Relaxed surfaces of Zn2GeO4 (R-3)

Miller indices refer to the conventional cell with roughly a = 14.2 Å, c = 9.5 Å. A slab's termination, or an adsorbate's site, needn't be the most stable one. Unless it was free, the lattice is the bulk crystal's, which may come from another functional.

A (21-31) slab (30 Ge, 120 O and 60 Zn atoms), relaxed in r2SCAN+rVV10 with the first 84 atoms held:
210
Lattice="8.7978 0 0 -0.7368 15.0821 0 0 0 34.5932" pbc="T T F"
Ge 1.372 3.513 13.155
O 8.038 10.441 13.159
O 2.344 9.644 13.329
O 6.065 0.057 13.384
O 2.882 4.347 13.472
Ge 5.462 1.691 13.603
Ge 2.08 7.93 13.635
Zn 7.068 4.525 13.98
O 6.194 8.041 14.097
Zn 3.746 10.822 14.071
O 3.08 12.655 14.158
O 1.084 2.223 14.31
O 6.756 2.65 14.327
Zn 7.869 8.966 14.428
O 0.549 7.723 14.491
Zn 2.453 0.869 14.561
O 3.348 7.236 14.631
O 6.457 12.31 14.666
O 4.161 1.754 14.778
Zn 5.909 14.14 14.944
Zn 3.254 5.351 15.085
Zn 8.23 1.91 15.329
Zn 4.839 8.203 15.47
O 7.324 5.506 15.636
O 4.291 10.032 15.748
O 8.137 0.024 15.783
Zn 0.234 6.391 15.853
O 1.401 14.62 15.922
Zn 2.879 13.376 15.986
O 4.729 4.611 16.087
O 1.603 5.038 16.104
O 7.668 9.688 16.256
Zn 7.002 11.521 16.343
O 4.554 14.302 16.317
Zn 4.417 2.736 16.434
Ge 6.023 5.57 16.811
Ge -0.13 14.413 16.779
O 8.603 2.913 16.942
O 5.419 7.203 17.03
O -0.394 12.699 17.085
O 2.664 2.619 17.339
Ge 1.314 3.748 17.259
Ge 4.059 10.773 17.334
O 2.71 11.902 17.254
O 5.768 1.822 17.508
O -0.045 7.318 17.563
O 5.569 11.608 17.651
Ge 5.504 0.108 17.814
Ge 8.149 8.951 17.782
Zn 0.957 11.785 18.159
O 0.82 0.219 18.276
Zn 7.17 3 18.25
O 6.504 4.833 18.337
O 3.771 9.483 18.49
O 0.645 9.91 18.507
Zn 2.495 1.145 18.607
Zn 5.14 8.13 18.741
O 3.236 14.983 18.671
O 1.083 4.489 18.845
O 6.035 14.497 18.811
O 6.848 9.015 18.957
Zn 0.535 6.318 19.123
Zn 5.941 12.611 19.265
Zn 2.12 9.17 19.508
Zn 8.263 0.381 19.649
O 1.213 12.767 19.815
O 7.715 2.211 19.927
O 2.026 7.285 19.962
Zn 2.921 13.652 20.032
O 4.825 6.798 20.102
Zn 6.302 5.555 20.165
O 7.416 11.871 20.266
O 4.29 12.298 20.283
O 2.294 1.866 20.436
Zn 1.628 3.699 20.522
O 7.977 6.48 20.497
Zn 7.104 9.996 20.613
Ge 3.294 6.591 20.958
Ge -0.088 12.83 20.99
O 2.492 10.174 21.121
O -0.691 14.464 21.209
O 3.03 4.877 21.265
O 6.133 4.08 21.434
Ge 4.001 11.009 21.438
O 1.992 0.306 7.344
O 0.854 7.12 7.325
O 7.478 10.467 7.454
O 7.793 4.922 7.575
Zn -0.176 8.953 7.615
O 4.133 15.025 7.569
O 4.077 5.583 7.686
Zn 2.639 6.733 7.713
Zn 1.602 1.968 7.907
Zn 5.623 14.019 7.934
O 7.258 14.901 7.948
O 1.486 10.064 8.029
Zn 0.926 11.889 8.295
Ge 2.591 14.818 8.289
Zn 7.054 3.491 8.432
Ge -0.277 6.234 8.403
O 2.356 3.531 8.561
O 5.43 12.269 8.718
O 2.333 13.104 8.707
Ge 3.925 4.321 8.839
O 7.604 7.676 8.791
Ge 6.849 11.222 8.881
O 8.595 2.346 9.026
O 5.278 3.17 8.97
O 2.871 7.891 9.281
O -0.588 12.263 9.345
Ge 8.17 0.623 9.443
Ge 2.115 9.436 9.549
O 3.382 0.756 9.783
Zn 3.762 12.298 9.768
O 0.446 5.564 9.912
Zn 1.039 3.752 10.013
Zn 5.048 1.616 10.201
O 6.508 10.12 10.214
O 6.645 0.543 10.347
O 3.321 10.48 10.27
O 3.712 4.965 10.478
Zn 7.755 8.669 10.452
O 0.573 0.016 10.564
O 0.756 9.431 10.668
Zn 3.308 6.819 10.823
Zn -0.197 13.205 10.977
Zn 4.858 9.719 11.162
Zn 2.148 0.921 11.269
O 3.908 13.337 11.423
O 1.591 2.775 11.562
O 4.763 7.832 11.623
Zn 5.611 14.243 11.683
Zn 0.231 6.15 11.802
O 7.544 7.348 11.837
O 1.302 12.432 11.922
O 6.958 12.888 11.975
O 4.963 2.386 12.061
Zn 4.312 4.217 12.158
O 1.919 7.009 12.16
Zn 0.988 10.552 12.253
Ge 5.997 7.125 12.63
Ge 2.616 13.382 12.617
O 5.187 10.726 12.785
O 2.026 15.023 12.835
O 5.707 5.412 12.901
O 0.017 4.627 13.031
Ge 6.687 11.567 13.086
Ge 7.485 2.954 21.507
O 5.357 9.894 21.562
O -0.333 9.109 21.692
O 0.187 3.795 21.809
O 2.611 14.58 21.758
Ge 2.758 1.139 21.976
Ge 8.175 7.396 21.963
Zn 4.386 3.969 22.34
O 3.455 7.512 22.433
Zn 1.062 10.304 22.435
O 0.411 12.135 22.532
O 7.214 1.633 22.618
O 4.072 2.089 22.671
O 6.628 7.174 22.757
Zn 5.143 8.371 22.791
Zn 8.561 0.278 22.91
O 0.611 6.689 22.97
O 3.783 11.746 23.031
O 1.466 1.184 23.17
Zn 3.226 13.6 23.324
Zn 0.516 4.802 23.431
Zn 5.571 1.316 23.616
Zn 2.066 7.702 23.77
O 4.618 5.09 23.926
O 4.801 14.505 24.03
Zn 6.417 5.852 24.141
O 1.662 9.556 24.115
O 7.527 13.978 24.246
O 2.053 4.041 24.323
O 7.664 4.401 24.379
Zn 0.326 12.905 24.392
Zn 4.335 10.769 24.58
O 4.928 8.957 24.681
Zn 1.612 2.223 24.825
O 1.992 13.765 24.81
Ge 3.259 5.085 25.044
Ge 6.002 13.898 25.15
O 5.962 2.258 25.249
O 2.503 6.63 25.312
O 0.096 11.351 25.623
O 5.576 12.175 25.567
Ge 7.323 3.299 25.713
O 6.568 6.845 25.802
Ge 1.449 10.2 25.754
O 3.041 1.417 25.886
O -0.056 2.252 25.875
O 3.018 10.99 26.032
Ge 5.651 8.287 26.19
Zn 7.118 11.03 26.161
Zn 4.448 2.632 26.298
Ge 2.046 14.785 26.304
O 3.888 4.457 26.565
O 6.177 14.702 26.645
Zn 8.549 0.502 26.659
Zn 3.771 12.553 26.686
Zn 2.735 7.788 26.881
O 1.297 8.938 26.908
Zn 5.55 5.568 26.979
O 6.379 9.599 27.018
O 0.505 14.579 27.024
O 6.693 4.054 27.139
O 3.382 14.215 27.249
O 4.52 7.401 27.269
